Relaxed point defects in B3AsP2 (P3m1)

Each is one defect in a periodic cell, named by the atoms that it adds and removes. Nearby atoms may have rearranged, and its site needn't be the most stable one. Unless it was free, the lattice is the bulk crystal's, which may come from another functional.

One interstitial P atom (As18B54P37, charge +3), loosely relaxed in r2SCAN:
109
Lattice="9.7515 0 0 4.8757 8.445 0 0 0 16.1731" pbc="T T T"
B 8.124 4.69 0
B 11.377 4.689 0.001
B 9.75 7.508 0.001
As 3.258 1.881 2.084
As 6.486 1.883 2.084
As 9.748 1.888 2.082
As 4.873 4.673 2.083
As 8.122 4.689 2.092
As 11.38 4.688 2.094
As 6.509 7.498 2.082
As 9.75 7.512 2.093
As 12.991 7.5 2.083
B 1.623 0.938 2.767
B 4.875 0.94 2.83
B 8.124 0.941 2.77
B 3.25 3.752 2.829
B 6.502 3.754 2.825
B 9.752 3.76 2.82
B 4.876 6.564 2.77
B 8.132 6.565 2.82
B 11.372 6.566 2.819
As 1.727 1 4.818
As 8.017 1.004 4.818
As 4.877 6.437 4.817
As 4.875 0.942 4.903
As 3.252 3.75 4.901
As 6.508 3.756 4.895
As 9.759 3.797 4.882
As 11.338 6.548 4.879
As 8.168 6.553 4.882
B 3.286 1.896 5.69
B 6.459 1.898 5.692
B 9.755 1.893 5.666
B 4.875 4.642 5.693
B 8.12 4.688 5.674
B 11.39 4.688 5.677
B 6.517 7.504 5.668
B 9.753 7.52 5.677
B 12.994 7.504 5.675
P 4.878 8.442 6.259
P 3.262 1.882 7.643
P 6.484 1.883 7.644
P 4.874 4.672 7.645
P 8.124 4.69 7.637
P 11.377 4.692 7.639
P 9.752 7.506 7.64
P 9.749 1.939 7.698
P 6.555 7.473 7.698
P 12.944 7.473 7.698
B 4.876 0.936 8.298
B 1.651 0.953 8.302
B 8.101 0.954 8.303
B 3.248 3.756 8.298
B 6.507 3.757 8.299
B 9.758 3.806 8.313
B 4.877 6.539 8.303
B 8.175 6.549 8.313
B 11.333 6.545 8.315
P 1.628 0.94 10.29
P 4.876 0.939 10.279
P 8.124 0.941 10.291
P 3.251 3.754 10.279
P 6.503 3.754 10.279
P 9.753 3.763 10.29
P 4.876 6.565 10.29
P 8.136 6.566 10.29
P 11.369 6.564 10.29
B 3.252 1.877 10.925
B 6.494 1.877 10.926
B 9.749 1.877 10.926
B 4.874 4.684 10.926
B 8.122 4.689 10.932
B 11.378 4.688 10.934
B 6.5 7.503 10.925
B 9.75 7.509 10.934
B 12.997 7.503 10.925
P 3.249 1.876 12.908
P 6.499 1.876 12.908
P 9.75 1.877 12.91
P 4.874 4.689 12.908
P 8.124 4.69 12.91
P 11.377 4.69 12.911
P 6.5 7.505 12.91
P 9.75 7.508 12.911
P 12.999 7.505 12.909
B 1.627 0.94 13.554
B 4.877 0.941 13.554
B 8.127 0.94 13.553
B 3.253 3.754 13.554
B 6.503 3.755 13.554
B 9.753 3.756 13.556
B 4.877 6.569 13.553
B 8.129 6.57 13.556
B 11.377 6.569 13.557
P 1.627 0.94 15.537
P 4.876 0.941 15.538
P 8.126 0.94 15.537
P 3.252 3.754 15.537
P 6.502 3.754 15.536
P 9.753 3.757 15.539
P 4.877 6.568 15.537
P 8.129 6.569 15.539
P 11.377 6.569 15.539
B 3.25 1.876 16.166
B 6.497 1.876 16.166
B 9.749 1.877 16.165
B 4.874 4.688 16.166
B 6.5 7.504 16.166
B 13 7.505 16.166

One interstitial P atom (As18B54P37, charge -1), loosely relaxed in r2SCAN:
109
Lattice="9.7515 0 0 4.8757 8.445 0 0 0 16.1731" pbc="T T T"
B 6.488 1.873 0.039
B 3.395 1.975 0.01
B 4.809 4.619 0.029
B 11.34 4.648 0.027
B 8.1 4.697 0.025
B 9.695 7.523 0.035
B 12.919 7.455 0.051
B 9.543 1.895 0.174
B 6.315 7.228 0.231
As 3.197 1.84 2.084
As 6.459 1.859 2.129
As 4.823 4.651 2.127
As 8.091 4.674 2.128
As 11.339 4.666 2.129
As 9.707 7.492 2.133
As 12.959 7.483 2.144
As 9.677 1.874 2.196
As 6.44 7.425 2.223
B 1.573 0.904 2.835
B 4.828 0.928 2.849
B 8.069 0.915 2.89
B 3.207 3.711 2.852
B 6.465 3.737 2.855
B 9.713 3.75 2.887
B 4.808 6.518 2.905
B 8.101 6.538 2.891
B 11.337 6.549 2.858
As 1.603 0.927 4.921
As 4.851 0.931 4.924
As 8.097 0.924 4.948
As 3.223 3.737 4.926
As 6.48 3.748 4.927
As 9.728 3.754 4.944
As 8.11 6.555 4.948
As 11.353 6.56 4.929
As 4.837 6.549 4.955
B 3.226 1.864 5.667
B 6.476 1.872 5.672
B 9.729 1.869 5.669
B 4.851 4.672 5.675
B 8.102 4.682 5.684
B 11.354 4.687 5.674
B 6.475 7.494 5.671
B 9.732 7.499 5.674
B 12.97 7.495 5.69
P 3.244 1.879 7.626
P 6.496 1.878 7.63
P 9.745 1.877 7.632
P 4.867 4.692 7.629
P 8.116 4.691 7.64
P 11.366 4.698 7.632
P 6.491 7.508 7.633
P 9.745 7.505 7.631
P 12.987 7.506 7.645
B 1.623 0.945 8.281
B 4.884 0.936 8.272
B 8.125 0.942 8.294
B 3.245 3.773 8.271
B 6.496 3.758 8.295
B 9.748 3.759 8.294
B 4.867 6.573 8.289
B 8.124 6.573 8.292
B 11.37 6.575 8.301
P 4.912 0.952 10.241
P 3.269 3.792 10.238
P 1.653 0.961 10.257
P 8.145 0.951 10.279
P 6.511 3.768 10.277
P 9.758 3.766 10.278
P 4.883 6.586 10.27
P 8.133 6.579 10.274
P 11.38 6.584 10.289
B 3.319 1.928 10.828
B 6.523 1.89 10.926
B 9.764 1.893 10.93
B 4.887 4.712 10.924
B 8.132 4.703 10.94
B 11.381 4.701 10.933
B 6.507 7.511 10.906
B 9.749 7.524 10.94
B 13.008 7.518 10.952
P 3.357 1.962 12.757
P 6.546 1.893 12.912
P 9.794 1.899 12.92
P 4.89 4.725 12.911
P 8.128 4.71 12.932
P 11.381 4.709 12.922
P 6.511 7.541 12.877
P 9.747 7.531 12.935
P 13.009 7.521 12.953
B 1.781 1.045 13.319
B 3.274 3.788 13.545
B 4.917 0.973 13.557
B 8.166 0.957 13.609
B 6.507 3.768 13.578
B 9.76 3.764 13.586
B 4.891 6.594 13.607
B 8.107 6.601 13.59
B 11.37 6.584 13.587
P 2.525 0.804 15.035
P 3.241 3.752 15.538
P 8.033 0.929 15.592
P 4.941 0.976 15.562
P 6.483 3.745 15.571
P 9.719 3.713 15.578
P 4.779 6.43 15.601
P 11.305 6.543 15.578
P 8.036 6.617 15.583
P 0.686 0.396 15.663

One interstitial P atom (As18B54P37, charge -3), loosely relaxed in r2SCAN:
109
Lattice="9.7515 0 0 4.8757 8.445 0 0 0 16.1731" pbc="T T T"
B 4.849 4.631 0.007
B 8.122 4.694 0.012
B 13.001 7.473 0.01
B 6.533 1.844 0.057
B 9.691 1.848 0.078
B 6.466 7.445 0.071
B 9.775 7.473 0.052
As 3.249 1.87 2.105
As 6.501 1.86 2.144
As 4.86 4.658 2.121
As 8.127 4.682 2.119
As 11.396 4.664 2.115
As 9.754 7.497 2.141
As 13.005 7.492 2.119
As 9.744 1.862 2.154
As 6.5 7.487 2.152
B 11.382 6.55 2.849
B 1.638 0.935 2.875
B 4.865 0.938 2.877
B 8.125 0.925 2.874
B 3.253 3.722 2.889
B 6.506 3.744 2.853
B 9.757 3.747 2.851
B 4.876 6.544 2.855
B 8.132 6.554 2.867
As 1.628 0.935 4.938
As 4.886 0.938 4.939
As 8.132 0.936 4.939
As 3.257 3.76 4.943
As 6.512 3.755 4.929
As 9.759 3.756 4.925
As 4.882 6.567 4.925
As 8.135 6.568 4.937
As 11.384 6.57 4.925
B 3.256 1.876 5.678
B 6.507 1.878 5.683
B 9.754 1.879 5.679
B 4.889 4.696 5.67
B 8.136 4.692 5.68
B 11.376 4.698 5.671
B 6.506 7.501 5.676
B 9.758 7.507 5.683
B 13.008 7.504 5.676
P 3.259 1.894 7.635
P 6.511 1.885 7.642
P 9.755 1.884 7.636
P 4.895 4.716 7.621
P 8.138 4.7 7.647
P 11.377 4.717 7.623
P 6.51 7.512 7.634
P 9.76 7.519 7.645
P 13.01 7.517 7.638
B 3.26 3.814 8.233
B 1.626 0.941 8.274
B 4.893 0.953 8.302
B 8.139 0.951 8.301
B 6.516 3.767 8.298
B 9.767 3.765 8.305
B 4.891 6.592 8.292
B 8.138 6.583 8.311
B 11.386 6.593 8.293
P 1.644 0.953 10.243
P 3.277 3.835 10.178
P 4.897 0.973 10.29
P 8.148 0.95 10.286
P 6.526 3.768 10.279
P 9.772 3.764 10.295
P 4.899 6.602 10.271
P 8.14 6.587 10.302
P 11.384 6.607 10.272
B 3.272 1.972 10.739
B 6.521 1.885 10.941
B 9.778 1.874 10.943
B 4.904 4.72 10.9
B 8.143 4.696 10.944
B 11.385 4.728 10.916
B 6.506 7.516 10.941
B 9.766 7.522 10.939
B 13.013 7.515 10.935
P 2.71 2.486 12.449
P 9.765 1.848 12.923
P 6.513 1.856 12.92
P 4.89 4.709 12.877
P 8.135 4.677 12.936
P 11.378 4.785 12.903
P 6.42 7.402 12.93
P 9.823 7.46 12.918
P 13.004 7.504 12.927
B 3.269 3.983 13.479
B 5.116 0.772 13.632
B 8.133 0.959 13.563
B 6.495 3.738 13.564
B 9.785 3.747 13.571
B 4.855 6.508 13.552
B 8.132 6.589 13.569
B 11.391 6.58 13.557
B 1.239 0.627 13.732
P 3.211 1.059 13.745
P 3.251 3.702 15.432
B 3.208 1.721 15.531
P 4.869 6.511 15.547
P 11.38 6.538 15.543
P 1.447 0.833 15.606
P 5.001 0.866 15.57
P 8.125 0.923 15.559
P 6.5 3.73 15.558
P 9.752 3.729 15.563
P 8.125 6.595 15.553
B 11.396 4.636 16.17

One interstitial P atom (As18B54P37, charge +2, atomic moments summing to 0.6 μB), relaxed in r2SCAN:
109
Lattice="9.7515 0 0 4.8757 8.445 0 0 0 16.1731" pbc="T T T"
B 8.122 4.689 0.002
B 11.376 4.689 0.004
B 9.748 7.508 0.005
As 3.252 1.878 2.087
As 6.481 1.883 2.08
As 9.744 1.886 2.085
As 4.871 4.672 2.08
As 8.12 4.689 2.095
As 11.377 4.689 2.097
As 6.505 7.496 2.085
As 9.749 7.51 2.098
As 12.991 7.502 2.087
B 1.62 0.936 2.776
B 4.871 0.941 2.83
B 8.112 0.947 2.769
B 3.248 3.749 2.829
B 6.499 3.753 2.825
B 9.75 3.761 2.824
B 4.874 6.554 2.77
B 8.131 6.564 2.824
B 11.371 6.566 2.825
As 1.709 0.99 4.826
As 8.016 1.007 4.814
As 4.878 6.437 4.814
As 4.866 0.942 4.903
As 3.247 3.745 4.902
As 6.503 3.754 4.898
As 9.759 3.799 4.888
As 11.342 6.55 4.888
As 8.17 6.554 4.888
B 13.019 7.519 5.646
B 3.275 1.89 5.677
B 6.455 1.895 5.675
B 9.736 1.868 5.664
B 4.87 4.642 5.677
B 8.122 4.69 5.668
B 11.388 4.69 5.673
B 6.492 7.497 5.667
B 9.755 7.518 5.674
P 4.876 8.436 6.317
P 3.26 1.881 7.637
P 6.488 1.883 7.635
P 4.876 4.676 7.637
P 8.129 4.693 7.634
P 11.379 4.695 7.637
P 9.756 7.506 7.639
P 9.751 1.944 7.69
P 6.562 7.47 7.692
P 12.956 7.479 7.693
B 4.879 0.938 8.293
B 1.656 0.955 8.306
B 8.104 0.961 8.308
B 3.251 3.756 8.293
B 6.509 3.758 8.292
B 9.763 3.8 8.312
B 4.885 6.538 8.309
B 8.178 6.555 8.313
B 11.341 6.551 8.307
P 1.633 0.943 10.287
P 4.878 0.941 10.276
P 8.124 0.945 10.288
P 3.254 3.754 10.276
P 6.505 3.756 10.276
P 9.757 3.766 10.285
P 4.88 6.562 10.289
P 8.141 6.567 10.285
P 11.373 6.567 10.283
B 3.254 1.878 10.929
B 6.496 1.879 10.929
B 9.752 1.88 10.925
B 4.876 4.684 10.929
B 8.127 4.691 10.931
B 11.379 4.69 10.932
B 6.505 7.504 10.925
B 9.753 7.509 10.934
B 13 7.504 10.924
P 3.251 1.877 12.909
P 6.499 1.877 12.909
P 9.751 1.877 12.908
P 4.876 4.689 12.909
P 8.125 4.691 12.908
P 11.379 4.691 12.91
P 6.501 7.505 12.908
P 9.752 7.509 12.91
P 13.001 7.506 12.909
B 1.627 0.94 13.556
B 4.878 0.941 13.558
B 8.128 0.941 13.556
B 3.253 3.755 13.558
B 6.504 3.756 13.557
B 9.754 3.757 13.557
B 4.878 6.57 13.556
B 8.13 6.57 13.557
B 11.379 6.57 13.559
P 1.626 0.939 15.539
P 4.874 0.94 15.538
P 8.125 0.94 15.54
P 3.25 3.753 15.538
P 6.5 3.754 15.536
P 9.752 3.757 15.539
P 4.876 6.567 15.54
P 8.129 6.569 15.539
P 11.375 6.569 15.541
B 3.248 1.875 16.171
B 6.492 1.877 16.167
B 9.748 1.878 16.169
B 4.872 4.684 16.168
B 6.5 7.503 16.169
B 12.997 7.504 16.171

One interstitial P atom (As18B54P37, charge -2, atomic moments summing to 0.4 μB), loosely relaxed in r2SCAN:
109
Lattice="9.7515 0 0 4.8757 8.445 0 0 0 16.1731" pbc="T T T"
B 4.856 4.64 0.015
B 11.395 4.641 0.007
B 8.126 4.687 0.021
B 13.002 7.475 0.018
B 6.54 1.847 0.068
B 9.695 1.847 0.077
B 6.472 7.449 0.068
B 9.776 7.468 0.061
As 3.25 1.87 2.1
As 4.864 4.663 2.124
As 8.129 4.681 2.123
As 11.396 4.664 2.119
As 6.501 7.49 2.15
As 9.755 7.495 2.145
As 13.005 7.494 2.123
As 6.503 1.861 2.15
As 9.747 1.86 2.154
B 11.383 6.55 2.849
B 1.64 0.935 2.871
B 4.865 0.938 2.872
B 8.127 0.926 2.874
B 3.256 3.723 2.882
B 6.506 3.745 2.854
B 9.758 3.746 2.851
B 4.877 6.547 2.853
B 8.132 6.554 2.864
As 1.628 0.935 4.934
As 4.885 0.938 4.935
As 8.131 0.935 4.938
As 3.257 3.759 4.936
As 6.51 3.754 4.927
As 9.757 3.754 4.923
As 4.88 6.566 4.921
As 8.133 6.566 4.931
As 11.382 6.567 4.921
B 3.255 1.876 5.672
B 6.506 1.877 5.679
B 9.754 1.878 5.674
B 4.887 4.695 5.664
B 8.134 4.69 5.674
B 11.375 4.696 5.665
B 6.504 7.5 5.669
B 9.756 7.506 5.676
B 13.006 7.502 5.67
P 3.253 1.892 7.628
P 6.506 1.883 7.638
P 9.752 1.881 7.632
P 4.891 4.711 7.615
P 8.135 4.695 7.639
P 11.372 4.712 7.617
P 6.506 7.51 7.626
P 9.754 7.518 7.637
P 13.006 7.515 7.629
B 3.257 3.806 8.231
B 1.625 0.938 8.272
B 8.133 0.947 8.297
B 4.885 0.951 8.299
B 6.512 3.763 8.294
B 9.763 3.76 8.299
B 4.885 6.586 8.284
B 8.134 6.577 8.301
B 11.382 6.589 8.284
P 1.638 0.947 10.243
P 3.274 3.83 10.179
P 8.14 0.949 10.282
P 4.892 0.968 10.29
P 6.521 3.764 10.276
P 9.768 3.759 10.289
P 4.893 6.593 10.263
P 8.137 6.576 10.29
P 11.382 6.601 10.263
B 3.258 1.964 10.755
B 6.516 1.884 10.941
B 9.772 1.872 10.941
B 4.901 4.718 10.901
B 8.141 4.69 10.943
B 11.379 4.728 10.917
B 6.506 7.509 10.934
B 9.759 7.52 10.937
B 13.009 7.515 10.933
P 2.693 2.523 12.457
P 9.767 1.843 12.922
P 6.513 1.857 12.92
P 4.895 4.718 12.878
P 8.135 4.661 12.934
P 11.368 4.794 12.906
P 6.437 7.394 12.921
P 9.803 7.455 12.915
P 13.001 7.508 12.925
B 3.267 4.012 13.489
B 5.104 0.766 13.638
B 8.129 0.955 13.568
B 6.493 3.735 13.572
B 9.783 3.741 13.578
B 4.862 6.516 13.557
B 8.132 6.556 13.573
B 11.38 6.583 13.564
B 1.329 0.644 13.705
P 3.249 1.136 13.778
P 3.257 3.73 15.445
P 1.467 0.845 15.612
P 5.012 0.862 15.589
P 8.125 0.923 15.566
B 3.226 1.756 15.585
P 6.503 3.729 15.565
P 9.754 3.726 15.568
P 4.873 6.516 15.554
P 11.38 6.536 15.552
P 8.129 6.58 15.562

One interstitial As atom (As19B54P36, charge +1), loosely relaxed in r2SCAN:
109
Lattice="9.7515 0 0 4.8757 8.445 0 0 0 16.1731" pbc="T T T"
B 3.256 1.871 0.007
B 6.507 1.879 0.014
B 9.762 1.874 0.007
B 4.88 4.685 0.013
B 8.134 4.696 0.015
B 11.385 4.688 0.011
B 6.505 7.509 0.009
B 9.758 7.508 0.012
B 13.004 7.503 0.016
As 3.255 1.873 2.108
As 6.508 1.882 2.105
As 9.766 1.876 2.106
As 4.881 4.687 2.105
As 8.136 4.697 2.107
As 11.389 4.69 2.106
As 6.505 7.511 2.11
As 9.759 7.509 2.109
As 13.006 7.504 2.101
B 4.886 0.944 2.832
B 8.137 0.939 2.815
B 3.26 3.748 2.835
B 6.514 3.76 2.826
B 9.763 3.757 2.824
B 4.879 6.568 2.819
B 8.135 6.575 2.83
B 11.386 6.569 2.83
B 1.638 0.941 2.851
As 1.63 0.934 4.939
As 4.893 0.943 4.907
As 8.132 0.936 4.88
As 3.261 3.75 4.912
As 6.52 3.765 4.894
As 9.763 3.761 4.892
As 4.868 6.563 4.883
As 8.137 6.575 4.902
As 11.383 6.57 4.902
B 6.524 1.889 5.628
B 9.744 1.885 5.622
B 4.888 4.689 5.636
B 8.143 4.699 5.642
B 11.386 4.691 5.646
B 6.488 7.484 5.626
B 9.761 7.513 5.647
B 13.004 7.509 5.641
B 3.262 1.865 5.672
P 6.588 1.914 7.583
P 9.678 1.916 7.565
P 3.502 2.048 7.607
P 4.901 4.697 7.596
P 8.153 4.71 7.606
P 11.397 4.7 7.607
P 6.427 7.383 7.566
P 9.775 7.535 7.607
P 12.998 7.504 7.609
B 5.066 0.984 8.267
B 8.12 0.96 8.263
B 3.309 3.843 8.281
B 6.541 3.779 8.271
B 9.78 3.767 8.278
B 4.845 6.503 8.269
B 8.131 6.596 8.271
B 11.382 6.575 8.272
B 1.013 0.6 8.363
As 2.887 0.807 9.374
P 0.876 0.614 10.203
P 5.123 0.995 10.299
P 8.095 0.959 10.258
P 3.315 3.803 10.252
P 6.55 3.789 10.261
P 9.766 3.781 10.256
P 4.848 6.48 10.261
P 8.136 6.622 10.25
P 11.388 6.563 10.259
B 3.527 1.995 10.891
B 4.897 4.675 10.935
B 8.152 4.738 10.92
B 11.402 4.68 10.92
B 9.797 7.535 10.929
B 12.999 7.495 10.921
B 6.614 1.94 10.963
B 9.623 1.962 10.987
B 6.423 7.387 10.964
P 3.265 1.862 12.851
P 6.524 1.891 12.927
P 9.733 1.889 12.931
P 4.884 4.683 12.912
P 8.138 4.703 12.906
P 11.388 4.686 12.903
P 6.486 7.486 12.92
P 9.767 7.508 12.909
P 13.006 7.504 12.911
B 1.628 0.938 13.518
B 3.262 3.741 13.547
B 4.889 0.944 13.551
B 8.131 0.938 13.582
B 6.518 3.766 13.572
B 9.76 3.764 13.568
B 4.873 6.559 13.577
B 8.136 6.576 13.559
B 11.389 6.566 13.562
P 1.638 0.94 15.528
P 4.885 0.942 15.542
P 3.26 3.746 15.54
P 8.136 6.574 15.547
P 11.385 6.568 15.548
P 8.133 0.936 15.557
P 6.514 3.76 15.553
P 9.76 3.76 15.551
P 4.879 6.566 15.557

One interstitial As atom (As19B54P36, charge +3), loosely relaxed in r2SCAN:
109
Lattice="9.7515 0 0 4.8757 8.445 0 0 0 16.1731" pbc="T T T"
As 3.26 1.882 2.081
As 6.485 1.883 2.08
As 9.748 1.888 2.08
As 4.873 4.672 2.079
As 8.122 4.689 2.087
As 11.38 4.689 2.088
As 6.509 7.498 2.079
As 9.75 7.512 2.087
As 12.992 7.501 2.08
B 1.625 0.939 2.761
B 4.874 0.939 2.827
B 8.122 0.942 2.764
B 3.249 3.753 2.826
B 6.503 3.754 2.821
B 9.752 3.763 2.81
B 4.876 6.561 2.764
B 8.134 6.565 2.81
B 11.371 6.567 2.81
As 1.722 0.995 4.81
As 8.023 1.004 4.811
As 4.879 6.442 4.811
As 4.873 0.941 4.901
As 3.25 3.751 4.899
As 6.508 3.756 4.893
As 9.76 3.811 4.872
As 8.18 6.549 4.872
As 11.333 6.545 4.871
B 9.749 1.946 5.634
B 6.558 7.47 5.636
B 12.954 7.479 5.641
B 3.281 1.893 5.678
B 6.462 1.896 5.679
B 4.875 4.645 5.68
B 8.123 4.69 5.668
B 11.387 4.692 5.67
B 9.756 7.516 5.67
As 0.005 0.002 6.408
P 3.263 1.883 7.634
P 6.479 1.885 7.635
P 4.873 4.668 7.635
P 8.123 4.69 7.632
P 11.378 4.694 7.634
P 9.753 7.505 7.635
P 9.746 1.994 7.712
P 6.6 7.442 7.712
P 12.904 7.45 7.711
B 4.875 0.936 8.297
B 1.661 0.959 8.311
B 8.088 0.963 8.314
B 3.247 3.754 8.297
B 6.506 3.757 8.297
B 9.759 3.833 8.327
B 4.879 6.523 8.314
B 8.199 6.537 8.328
B 11.314 6.534 8.329
P 1.628 0.94 10.295
P 4.876 0.938 10.279
P 8.122 0.942 10.296
P 3.25 3.753 10.279
P 6.503 3.754 10.279
P 9.753 3.768 10.3
P 4.877 6.562 10.296
P 8.14 6.563 10.3
P 11.365 6.562 10.3
B 3.253 1.877 10.927
B 6.492 1.878 10.928
B 9.748 1.878 10.927
B 4.873 4.681 10.927
B 8.121 4.688 10.939
B 11.379 4.687 10.941
B 6.501 7.502 10.927
B 9.75 7.51 10.941
B 12.996 7.503 10.926
P 3.249 1.875 12.909
P 6.498 1.876 12.909
P 9.75 1.876 12.911
P 4.874 4.689 12.909
P 8.123 4.69 12.915
P 11.378 4.689 12.915
P 6.5 7.504 12.91
P 9.75 7.509 12.916
P 13 7.505 12.91
B 1.627 0.939 13.554
B 4.876 0.942 13.556
B 8.127 0.941 13.553
B 3.254 3.753 13.555
B 6.502 3.754 13.555
B 9.753 3.755 13.557
B 4.877 6.568 13.553
B 8.128 6.57 13.557
B 11.378 6.57 13.558
P 1.626 0.94 15.537
P 4.876 0.941 15.537
P 8.126 0.94 15.536
P 3.252 3.753 15.536
P 6.502 3.754 15.535
P 9.753 3.756 15.538
P 4.877 6.568 15.536
P 8.129 6.569 15.538
P 11.377 6.569 15.538
B 3.25 1.876 16.164
B 6.497 1.877 16.164
B 9.749 1.878 16.165
B 4.874 4.687 16.164
B 8.124 4.69 16.171
B 11.377 4.689 16.171
B 6.5 7.503 16.165
B 9.75 7.508 16.171
B 12.999 7.505 16.165

One interstitial As atom (As19B54P36, charge -1), loosely relaxed in r2SCAN:
109
Lattice="9.7515 0 0 4.8757 8.445 0 0 0 16.1731" pbc="T T T"
B 3.291 1.9 0.026
B 8.163 4.718 0.021
B 11.412 4.726 0.016
B 9.809 7.523 0.017
B 6.528 1.912 0.052
B 9.798 1.913 0.052
B 4.917 4.701 0.058
B 6.571 7.538 0.06
As 3.275 1.895 2.118
As 6.515 1.901 2.13
As 9.78 1.896 2.132
As 4.898 4.699 2.135
As 8.143 4.709 2.113
As 11.399 4.71 2.112
As 6.537 7.533 2.136
As 9.782 7.524 2.112
As 13.028 7.523 2.101
B 4.896 0.957 2.846
B 8.146 0.957 2.839
B 3.27 3.769 2.847
B 9.77 3.776 2.841
B 4.902 6.586 2.838
B 8.156 6.584 2.842
B 11.405 6.587 2.837
B 1.653 0.962 2.859
B 6.524 3.772 2.859
As 8.128 0.943 4.911
As 1.63 0.951 4.922
As 4.872 0.953 4.912
As 3.253 3.756 4.911
As 6.506 3.764 4.923
As 9.75 3.756 4.907
As 4.877 6.578 4.91
As 8.125 6.576 4.904
As 11.375 6.573 4.905
B 11.373 4.683 5.633
B 9.737 7.52 5.628
B 12.997 7.51 5.643
B 3.247 1.884 5.667
B 6.498 1.882 5.655
B 9.748 1.878 5.658
B 4.872 4.696 5.652
B 8.127 4.7 5.656
B 6.5 7.516 5.65
P 3.234 1.881 7.633
P 6.484 1.878 7.618
P 9.728 1.866 7.623
P 4.86 4.689 7.614
P 8.106 4.69 7.615
P 11.345 4.667 7.582
P 6.481 7.509 7.612
P 9.705 7.511 7.576
P 12.964 7.493 7.599
B 11.291 6.535 8.165
B 4.866 6.564 8.245
B 1.609 0.94 8.297
B 4.863 0.941 8.277
B 8.101 0.937 8.272
B 9.725 3.743 8.264
B 3.233 3.765 8.284
B 6.486 3.755 8.281
B 8.102 6.569 8.264
P 11.248 6.522 10.092
P 9.714 3.727 10.247
P 4.846 6.573 10.216
P 8.095 6.575 10.249
P 1.609 0.942 10.3
P 4.859 0.944 10.265
P 8.086 0.915 10.262
P 3.23 3.769 10.28
P 6.488 3.763 10.272
B 12.834 7.419 10.659
B 3.242 1.889 10.932
B 6.488 1.877 10.928
B 4.86 4.718 10.929
B 8.114 4.695 10.917
B 11.325 4.673 10.901
B 6.477 7.505 10.948
B 9.713 7.502 10.889
B 9.715 1.862 10.953
P 12.647 6.582 12.354
P 3.313 1.92 12.922
P 6.545 1.899 12.919
P 9.806 1.991 12.938
P 11.305 4.648 12.912
P 8.142 4.708 12.911
P 4.885 4.772 12.919
P 6.693 7.508 12.945
P 9.772 7.512 12.882
As 13.967 8.058 12.96
B 11.227 6.491 13.548
B 1.714 0.987 13.586
B 4.937 0.951 13.561
B 3.265 3.8 13.573
B 6.511 3.784 13.561
B 9.752 3.782 13.582
B 8.243 6.592 13.565
B 8.194 1.197 13.707
B 5.268 6.519 13.759
P 8.193 6.598 15.549
P 11.432 6.595 15.509
P 1.672 0.969 15.569
P 4.922 0.959 15.554
P 8.165 1.01 15.612
P 3.286 3.784 15.56
P 6.537 3.781 15.555
P 9.789 3.785 15.556
P 4.983 6.573 15.629
B 13.059 7.533 16.159

One interstitial As atom (As19B54P36, charge -3), loosely relaxed in r2SCAN:
109
Lattice="9.7515 0 0 4.8757 8.445 0 0 0 16.1731" pbc="T T T"
B 4.845 4.622 0.002
B 8.125 4.698 0.012
B 9.78 7.466 0.049
B 13.003 7.473 0.007
B 6.542 1.847 0.071
B 9.684 1.851 0.09
B 6.461 7.438 0.064
As 3.252 1.878 2.095
As 4.863 4.662 2.117
As 8.129 4.69 2.12
As 11.397 4.664 2.113
As 6.499 7.49 2.145
As 9.758 7.5 2.138
As 13.007 7.497 2.116
As 6.505 1.865 2.152
As 9.745 1.866 2.158
B 11.385 6.552 2.846
B 1.641 0.938 2.867
B 4.866 0.942 2.872
B 8.128 0.928 2.878
B 3.256 3.728 2.887
B 6.508 3.751 2.856
B 9.756 3.752 2.853
B 4.877 6.548 2.851
B 8.133 6.562 2.865
As 1.631 0.941 4.934
As 4.887 0.942 4.936
As 8.132 0.94 4.941
As 3.258 3.765 4.94
As 6.515 3.761 4.931
As 9.757 3.76 4.925
As 4.883 6.571 4.922
As 8.137 6.573 4.934
As 11.383 6.574 4.922
B 3.258 1.881 5.675
B 6.507 1.883 5.684
B 9.756 1.883 5.676
B 4.891 4.701 5.667
B 8.137 4.7 5.683
B 11.374 4.703 5.668
B 6.508 7.506 5.674
B 9.758 7.512 5.684
B 13.009 7.507 5.674
P 3.258 1.899 7.631
P 6.51 1.889 7.643
P 9.756 1.889 7.635
P 4.896 4.721 7.617
P 11.375 4.722 7.62
P 6.51 7.516 7.634
P 9.758 7.525 7.647
P 13.01 7.521 7.635
P 8.137 4.705 7.65
B 3.26 3.823 8.224
B 1.626 0.945 8.271
B 4.891 0.958 8.305
B 8.139 0.953 8.298
B 6.515 3.77 8.3
B 9.767 3.769 8.305
B 4.891 6.595 8.293
B 8.138 6.589 8.318
B 11.385 6.598 8.292
P 1.643 0.957 10.24
P 3.279 3.847 10.165
P 4.899 0.98 10.297
P 8.148 0.951 10.281
P 6.527 3.772 10.282
P 9.772 3.77 10.296
P 4.897 6.607 10.274
P 8.141 6.595 10.315
P 11.384 6.611 10.273
B 3.27 1.988 10.726
B 6.525 1.889 10.941
B 9.777 1.878 10.941
B 4.904 4.721 10.899
B 8.144 4.701 10.95
B 11.385 4.733 10.916
B 13.012 7.516 10.935
B 6.506 7.524 10.952
B 9.769 7.53 10.952
P 2.664 2.508 12.415
P 6.529 1.861 12.918
P 9.759 1.856 12.92
P 4.882 4.689 12.875
P 8.133 4.68 12.942
P 11.384 4.781 12.908
P 6.395 7.386 12.939
P 9.854 7.444 12.929
P 13.005 7.498 12.928
B 3.265 3.954 13.478
B 4.833 6.483 13.549
B 8.139 0.963 13.559
B 6.496 3.737 13.565
B 9.785 3.749 13.571
B 8.131 6.593 13.566
B 11.411 6.566 13.561
B 5.222 0.739 13.661
As 3.211 0.952 13.671
B 1.105 0.576 13.771
P 3.25 3.681 15.429
P 4.86 6.503 15.54
P 11.389 6.53 15.54
P 1.424 0.83 15.611
P 5.026 0.864 15.581
P 8.127 0.924 15.556
B 3.21 1.703 15.594
P 6.505 3.729 15.56
P 9.75 3.727 15.563
P 8.127 6.595 15.552
B 11.399 4.63 16.168
